Relaxed surfaces of Mo7S13 (Pmn21)

Miller indices refer to the conventional cell with roughly a = 3.2 Å, b = 7.0 Å, c = 33.8 Å. A slab's termination, or an adsorbate's site, needn't be the most stable one. Unless it was free, the lattice is the bulk crystal's, which may come from another functional.

A (012) slab (56 Mo and 104 S atoms), relaxed in r2SCAN+D4 with the first 44 atoms held:
160
Lattice="6.3774 0 0 0 37.5826 0 0 0 27.463" pbc="T T F"
S 0 37.468 11.686
S 3.189 37.468 11.686
Mo 1.594 1.575 12.284
Mo 4.783 1.575 12.284
S 1.594 4.163 12.277
S 4.783 4.163 12.277
S 0 26.614 12.511
S 3.189 26.614 12.511
Mo 1.594 28.323 13.076
Mo 4.783 28.323 13.076
S 1.594 30.722 13.128
S 4.783 30.722 13.128
S 1.594 35.362 13.412
S 4.783 35.362 13.412
Mo 0 37.045 14.049
Mo 3.189 37.045 14.049
S 0 1.866 14.051
S 3.189 1.866 14.051
S 0 23.667 14.202
S 3.189 23.667 14.202
S 0 17.976 14.406
S 3.189 17.976 14.406
S 1.594 20.769 14.352
S 4.783 20.769 14.352
S 1.594 15.222 14.51
S 4.783 15.222 14.51
S 0 12.482 14.617
S 3.189 12.482 14.617
S 0 7.017 14.741
S 3.189 7.017 14.741
S 1.594 9.768 14.673
S 4.783 9.768 14.673
Mo 0 26.218 14.858
Mo 3.189 26.218 14.858
S 0 28.626 14.854
S 3.189 28.626 14.854
S 0 33.212 15.116
S 3.189 33.212 15.116
Mo 1.594 34.893 15.763
Mo 4.783 34.893 15.763
S 1.594 37.295 15.83
S 4.783 37.295 15.83
Mo 1.594 24.279 15.853
Mo 4.783 24.279 15.853
S 0 36.485 6.724
S 0 24.725 6.808
S 3.189 25.805 7.247
S 1.591 33.132 7.249
S 4.787 33.132 7.249
S 3.189 21.87 7.673
S 0 21.41 8.041
Mo 3.189 34.694 8.032
Mo 0 34.758 7.984
S 0 15.802 8.315
S 3.189 15.801 8.316
S 1.607 18.615 8.289
S 4.77 18.615 8.289
S 1.595 13.031 8.404
S 4.783 13.031 8.404
S 0 10.275 8.506
S 3.189 10.275 8.506
Mo 3.189 24.078 8.514
S 0 4.795 8.625
S 3.189 4.796 8.625
S 1.594 7.547 8.562
S 4.783 7.547 8.562
Mo 0 23.717 8.687
S 0 30.928 8.992
S 3.189 30.933 8.986
Mo 1.791 21.979 9.625
Mo 4.586 21.979 9.625
Mo 1.585 32.613 9.638
Mo 4.793 32.613 9.638
S 1.591 35.052 9.734
S 4.786 35.052 9.734
Mo 1.593 16.764 9.838
Mo 4.784 16.764 9.838
Mo 0 19.536 9.799
S 1.595 1.915 9.863
S 4.783 1.915 9.863
Mo 0 14.004 9.919
Mo 3.189 14.006 9.92
Mo 3.189 19.504 9.855
Mo 1.595 11.246 10.021
Mo 4.783 11.246 10.021
Mo 1.594 5.707 10.128
Mo 4.783 5.707 10.128
Mo 0 8.479 10.108
Mo 3.189 8.479 10.108
S 1.641 24.333 10.27
S 4.737 24.333 10.27
Mo 0 3.57 10.619
Mo 3.189 3.571 10.619
S 1.596 28.766 10.713
S 4.781 28.766 10.713
S 0 21.465 11.211
Mo 0 30.453 11.346
Mo 3.189 30.457 11.344
S 0 15.883 11.408
S 3.189 15.889 11.408
S 1.576 18.619 11.387
S 4.801 18.619 11.387
S 3.189 21.387 11.425
S 0 32.848 11.421
S 3.189 32.855 11.418
S 1.594 13.14 11.499
S 4.783 13.14 11.499
S 1.594 7.541 11.647
S 4.783 7.541 11.647
S 0 10.371 11.593
S 3.189 10.371 11.593
Mo 1.594 18.945 15.92
Mo 4.783 18.945 15.92
Mo 0 21.697 15.885
Mo 3.189 21.697 15.884
Mo 0 16.196 16.023
Mo 3.189 16.195 16.022
S 1.598 4.132 16.069
S 4.779 4.132 16.069
Mo 1.594 13.448 16.132
Mo 4.783 13.448 16.132
Mo 1.595 7.933 16.236
Mo 4.783 7.933 16.236
Mo 0 10.698 16.217
Mo 3.189 10.696 16.217
S 1.595 26.5 16.593
S 4.783 26.5 16.593
Mo 3.189 5.837 16.745
Mo 0 5.802 16.776
S 1.633 31.027 16.778
S 4.744 31.027 16.778
S 1.594 20.801 17.441
S 4.783 20.801 17.441
Mo 0 32.729 17.447
S 0 18.081 17.502
S 3.189 18.081 17.502
S 0 23.52 17.503
S 3.189 23.519 17.502
Mo 3.189 32.756 17.477
S 0 35.135 17.549
S 1.594 15.34 17.609
S 4.783 15.34 17.609
S 3.189 35.152 17.554
S 0 12.581 17.712
S 3.189 12.58 17.712
S 1.595 9.774 17.762
S 4.783 9.774 17.762
S 3.189 2.218 17.897
S 1.591 6.52 18.368
S 4.786 6.52 18.368
Mo 1.672 3.899 18.458
Mo 4.705 3.899 18.458
Mo 1.592 30.682 19.038
Mo 4.786 30.682 19.038
S 0 29.029 19.101
S 0 2.484 19.158
S 1.556 32.965 19.299
S 4.821 32.965 19.299
S 3.189 4.338 20.161
S 3.189 30.142 20.596

A (016) slab (42 Mo and 78 S atoms), relaxed in r2SCAN+D4 with the first 46 atoms held:
120
Lattice="3.1887 0 0 0 52.6894 0 0 0 27.7457" pbc="T T F"
S 0 2.695 11.198
S 0 33.392 11.605
Mo 1.594 42.964 11.635
S 0 12.575 11.723
S 0 27.091 11.656
Mo 1.594 50.107 11.663
S 1.594 39.158 11.937
S 0 48.331 11.957
Mo 0 17.328 12.272
S 1.594 15.524 12.367
S 0 5.529 12.454
Mo 1.594 28.652 12.548
Mo 0 10.446 12.838
Mo 0 40.694 12.86
S 1.594 24.713 12.967
S 1.594 31.015 12.974
S 1.594 8.659 13.056
S 0 51.202 13.097
S 0 36.711 13.283
S 0 43.06 13.439
Mo 0 3.368 13.502
S 1.594 18.637 13.45
S 1.594 1.584 13.727
Mo 0 26.255 13.905
Mo 1.594 38.274 14.172
Mo 0 49.071 14.219
S 1.594 11.495 14.298
S 0 22.309 14.307
S 0 28.616 14.346
Mo 1.594 16.349 14.659
S 1.594 34.32 14.655
S 1.594 40.625 14.651
S 0 46.508 14.824
S 0 14.575 14.916
S 1.594 4.419 14.961
Mo 1.594 23.822 15.205
Mo 1.594 9.336 15.355
Mo 0 35.887 15.54
S 0 7.548 15.564
S 1.594 50.123 15.628
S 1.594 26.148 15.702
Mo 1.594 2.271 16.029
S 0 31.944 16.023
S 0 38.245 15.972
Mo 1.594 47.817 16.002
S 0 17.428 16.089
S 0 52.031 7.233
S 0 22.455 7.349
Mo 1.594 44.979 7.381
S 1.594 34.337 7.509
S 1.594 25.818 7.563
S 0 37.703 7.57
S 0 43.246 7.649
S 1.594 10.852 7.943
Mo 0 12.598 7.858
Mo 1.594 23.888 8.416
Mo 0 35.818 8.517
S 0 46.285 8.545
S 1.594 3.798 8.648
Mo 0 5.544 8.561
S 1.594 19.937 8.621
S 0 31.868 8.91
S 1.594 13.721 9.196
Mo 0 51.17 9.16
S 1.594 49.388 9.294
Mo 0 21.442 9.616
Mo 1.594 33.423 9.816
Mo 0 44.258 9.841
S 1.594 6.655 9.903
S 0 17.472 9.929
S 0 23.846 10.186
Mo 1.594 11.539 10.278
S 1.594 29.467 10.285
S 1.594 35.856 10.294
S 0 9.759 10.531
S 0 41.607 10.527
S 1.594 52.305 10.533
Mo 1.594 18.978 10.841
Mo 1.594 4.483 10.984
Mo 0 31.037 11.171
S 1.594 45.282 11.253
S 1.594 21.283 11.403
S 0 0.494 16.232
S 1.594 44.031 16.278
Mo 0 22.168 16.649
S 0 10.357 16.84
S 1.594 20.363 16.777
Mo 1.594 33.498 16.919
Mo 0 15.311 17.201
Mo 0 45.539 17.229
S 1.594 29.498 17.287
S 1.594 35.863 17.344
S 1.594 13.453 17.417
S 0 3.3 17.509
S 0 41.52 17.492
S 1.594 23.56 17.718
S 0 47.903 17.817
Mo 0 8.188 17.887
S 1.594 6.438 18.152
Mo 0 31.096 18.268
Mo 0 1.08 18.547
Mo 1.594 43.095 18.494
S 1.594 16.357 18.713
S 0 33.452 18.727
S 0 51.309 18.867
S 1.594 45.43 19.031
Mo 1.594 21.164 19.08
S 1.594 9.206 19.346
Mo 1.594 28.771 19.416
Mo 1.594 14.195 19.546
S 0 19.446 19.456
S 0 27.101 19.567
Mo 0 40.744 19.607
S 1.594 39.075 19.683
S 1.594 2.013 20.031
S 1.594 30.982 20.11
Mo 1.594 52.397 20.138
S 0 42.944 20.334
S 0 22.318 20.37
S 0 12.907 20.567

A (016) slab (42 Mo and 78 S atoms), relaxed in r2SCAN+D4 with the first 46 atoms held:
120
Lattice="3.1887 0 0 0 52.6894 0 0 0 27.7457" pbc="T T F"
S 0 2.695 11.198
S 0 33.392 11.605
Mo 1.594 42.964 11.635
S 0 12.575 11.723
S 0 27.091 11.656
Mo 1.594 50.107 11.663
S 1.594 39.158 11.937
S 0 48.331 11.957
Mo 0 17.328 12.272
S 1.594 15.524 12.367
S 0 5.529 12.454
Mo 1.594 28.652 12.548
Mo 0 10.446 12.838
Mo 0 40.694 12.86
S 1.594 24.713 12.967
S 1.594 31.015 12.974
S 1.594 8.659 13.056
S 0 51.202 13.097
S 0 36.711 13.283
S 0 43.06 13.439
Mo 0 3.368 13.502
S 1.594 18.637 13.45
S 1.594 1.584 13.727
Mo 0 26.255 13.905
Mo 1.594 38.274 14.172
Mo 0 49.071 14.219
S 1.594 11.495 14.298
S 0 22.309 14.307
S 0 28.616 14.346
Mo 1.594 16.349 14.659
S 1.594 34.32 14.655
S 1.594 40.625 14.651
S 0 46.508 14.824
S 0 14.575 14.916
S 1.594 4.419 14.961
Mo 1.594 23.822 15.205
Mo 1.594 9.336 15.355
Mo 0 35.887 15.54
S 0 7.548 15.564
S 1.594 50.123 15.628
S 1.594 26.148 15.702
Mo 1.594 2.271 16.029
S 0 31.944 16.023
S 0 38.245 15.972
Mo 1.594 47.817 16.002
S 0 17.428 16.089
S 0 52.035 7.23
S 0 22.459 7.349
Mo 1.594 44.957 7.364
S 1.594 34.34 7.512
S 1.594 25.825 7.557
S 0 37.707 7.567
S 0 43.229 7.639
S 1.594 10.843 7.946
Mo 0 12.589 7.864
Mo 1.594 23.894 8.412
Mo 0 35.821 8.518
S 0 46.266 8.526
Mo 0 5.539 8.57
S 1.594 19.941 8.621
S 1.594 3.792 8.651
S 0 31.869 8.91
S 1.594 13.717 9.197
Mo 0 51.171 9.158
S 1.594 49.391 9.294
Mo 0 21.447 9.616
Mo 1.594 33.424 9.817
Mo 0 44.241 9.834
S 1.594 6.655 9.906
S 0 17.478 9.931
S 0 23.851 10.181
Mo 1.594 11.536 10.279
S 1.594 29.467 10.285
S 1.594 35.857 10.293
S 0 9.757 10.532
S 0 41.612 10.521
S 1.594 52.302 10.531
Mo 1.594 18.986 10.841
Mo 1.594 4.482 10.986
Mo 0 31.037 11.171
S 1.594 45.278 11.238
S 1.594 21.289 11.402
S 0 0.493 16.232
S 1.594 44.025 16.277
Mo 0 22.184 16.658
S 0 10.359 16.838
S 1.594 20.379 16.792
Mo 1.594 33.498 16.919
Mo 0 15.308 17.201
Mo 0 45.535 17.229
S 1.594 29.499 17.287
S 1.594 35.864 17.344
S 1.594 13.443 17.422
S 0 3.306 17.506
S 0 41.52 17.49
S 1.594 23.593 17.705
S 0 47.899 17.818
Mo 0 8.194 17.884
S 1.594 6.448 18.164
Mo 0 31.098 18.269
Mo 0 1.091 18.543
Mo 1.594 43.094 18.495
S 1.594 16.367 18.71
S 0 33.454 18.727
S 0 51.308 18.867
S 1.594 45.429 19.029
Mo 1.594 21.186 19.093
S 1.594 9.225 19.338
Mo 1.594 28.775 19.416
Mo 1.594 14.213 19.535
S 0 19.465 19.465
S 0 27.105 19.581
Mo 0 40.749 19.604
S 1.594 39.077 19.721
S 1.594 2.018 20.029
S 1.594 30.984 20.111
Mo 1.594 52.401 20.131
S 0 22.377 20.347
S 0 42.945 20.337
S 0 13.053 20.742

A (023) slab (70 Mo and 130 S atoms), relaxed in r2SCAN+D4 with the first 72 atoms held:
200
Lattice="3.1887 0 0 0 74.1863 0 0 0 30.5171" pbc="T T F"
S 1.594 18.786 12.31
Mo 1.594 37.332 12.497
S 1.594 53.143 12.531
S 1.594 22.066 12.631
S 0 25.837 12.598
Mo 1.594 69.465 12.788
Mo 1.594 27.518 13.115
S 1.594 29.897 13.051
Mo 0 54.853 13.066
S 0 57.29 13.072
Mo 0 1.494 13.174
S 1.594 43.336 13.21
S 1.594 64.669 13.537
S 0 67.808 13.492
Mo 1.594 7.731 13.571
S 0 47.461 13.566
S 0 60.966 13.606
Mo 0 45.068 13.702
S 1.594 33.603 13.832
S 1.594 73.999 13.813
S 0 70.866 13.924
Mo 0 13.961 13.964
S 0 6.042 14.194
S 1.594 2.859 14.345
Mo 1.594 20.127 14.344
S 0 37.72 14.253
Mo 0 35.321 14.38
S 0 51.082 14.415
Mo 1.594 62.516 14.442
S 1.594 12.276 14.596
S 0 9.092 14.748
S 1.594 55.208 14.823
Mo 0 26.261 14.895
Mo 1.594 52.81 14.912
S 0 18.463 15.011
S 1.594 15.325 15.136
S 0 41.349 15.099
S 1.594 24.53 15.411
S 0 21.513 15.48
S 1.594 45.473 15.456
Mo 0 69.059 15.516
Mo 1.594 43.076 15.598
S 1.594 58.888 15.632
S 1.594 27.811 15.732
S 0 31.582 15.699
Mo 1.594 1.023 15.889
Mo 1.594 33.263 16.216
S 1.594 35.641 16.152
Mo 0 60.597 16.167
S 0 63.034 16.173
Mo 0 7.239 16.276
S 1.594 49.081 16.311
S 1.594 70.414 16.638
S 0 73.552 16.593
Mo 1.594 13.476 16.672
S 0 53.206 16.667
S 0 66.711 16.708
Mo 0 50.812 16.803
S 1.594 5.557 16.914
S 1.594 39.347 16.933
S 0 2.424 17.025
Mo 0 19.705 17.065
S 0 11.787 17.295
S 1.594 8.603 17.446
Mo 1.594 25.872 17.445
S 0 43.465 17.354
Mo 0 41.066 17.481
S 0 56.826 17.516
Mo 1.594 68.26 17.544
S 0 14.837 17.849
S 1.594 60.953 17.924
S 1.594 21.069 18.237
S 0 56.919 7.137
S 0 25.722 7.208
S 1.594 62.993 7.447
S 1.594 42.987 7.451
S 0 49.401 7.519
Mo 1.594 70.28 7.459
S 1.594 22.381 7.631
S 1.594 64.96 7.724
Mo 0 2.478 7.868
S 0 68.612 7.985
Mo 1.594 51.035 8.138
S 1.594 33.288 8.181
S 0 39.698 8.178
S 1.594 0.798 8.337
Mo 1.594 8.763 8.276
Mo 0 23.99 8.412
S 0 71.71 8.455
S 0 7.079 8.729
Mo 0 15.036 8.677
S 0 29.989 8.841
Mo 1.594 41.371 8.81
S 1.594 3.869 8.915
S 1.594 13.347 9.11
S 0 10.144 9.336
Mo 0 57.252 9.27
S 1.594 47.355 9.426
S 0 20.171 9.47
Mo 1.594 31.646 9.509
S 1.594 16.408 9.755
S 0 51.51 9.813
Mo 1.594 63.637 9.773
Mo 0 49.086 9.928
Mo 1.594 21.819 10.087
S 1.594 37.624 10.108
S 1.594 58.783 10.103
Mo 0 69.887 10.063
S 1.594 24.259 10.163
S 0 61.987 10.417
Mo 1.594 1.989 10.461
S 0 41.818 10.528
S 0 55.143 10.455
Mo 0 39.345 10.634
S 1.594 27.876 10.715
S 1.594 68.229 10.735
S 0 65.108 10.766
Mo 0 8.248 10.864
S 0 0.307 11.089
S 0 32.062 11.232
S 1.594 71.271 11.211
Mo 1.594 14.488 11.256
Mo 0 29.589 11.288
S 0 45.335 11.308
Mo 1.594 56.692 11.358
S 1.594 6.561 11.475
S 0 3.34 11.645
S 1.594 49.463 11.681
Mo 0 20.518 11.792
Mo 1.594 47.068 11.81
S 0 12.795 11.863
S 0 35.605 11.989
S 1.594 9.59 12.057
S 1.594 39.729 12.384
Mo 0 63.313 12.414
S 0 15.814 12.456
S 1.594 18.018 17.709
Mo 0 31.996 18.011
Mo 1.594 58.552 18.022
S 0 24.232 18.191
S 0 47.088 18.184
S 0 27.289 18.536
Mo 0 0.473 18.629
S 1.594 30.271 18.553
S 1.594 51.208 18.566
S 1.594 33.593 18.738
Mo 1.594 48.81 18.7
S 1.594 64.692 18.739
S 0 37.317 18.871
Mo 1.594 6.736 18.979
S 0 72.159 19.114
S 1.594 41.395 19.247
Mo 1.594 39.001 19.332
S 1.594 54.755 19.343
Mo 0 66.38 19.331
S 0 68.849 19.308
Mo 0 12.971 19.369
S 0 5.006 19.641
Mo 1.594 19.246 19.759
S 0 58.932 19.793
Mo 0 56.542 19.903
S 1.594 1.523 20.029
S 1.594 11.254 20.034
S 1.594 45.013 20
S 0 8.147 20.213
Mo 0 25.563 20.2
Mo 1.594 73.326 20.39
S 0 17.514 20.464
S 0 49.195 20.467
S 0 62.523 20.486
S 1.594 14.385 20.598
Mo 1.594 31.588 20.602
Mo 0 46.8 20.569
S 0 20.687 20.972
S 1.594 23.953 20.962
Mo 1.594 64.285 21.108
S 1.594 66.675 21.104
Mo 0 70.753 21.09
Mo 0 37.667 21.167
S 1.594 26.931 21.315
S 0 30.004 21.363
Mo 0 6.319 21.537
S 0 33.006 21.601
Mo 1.594 54.569 21.587
S 1.594 56.882 21.718
S 1.594 36.009 21.797
S 1.594 39.31 21.78
Mo 1.594 12.565 21.937
S 0 52.985 22.134
Mo 0 18.86 22.236
Mo 1.594 44.815 22.241
S 0 72.938 22.198
S 1.594 47.127 22.386
S 1.594 69.856 22.438
Mo 0 62.241 22.72
S 0 43.228 22.778
S 0 64.547 22.937
S 1.594 6.62 23.185
S 1.594 60.633 23.181
S 0 12.92 23.572
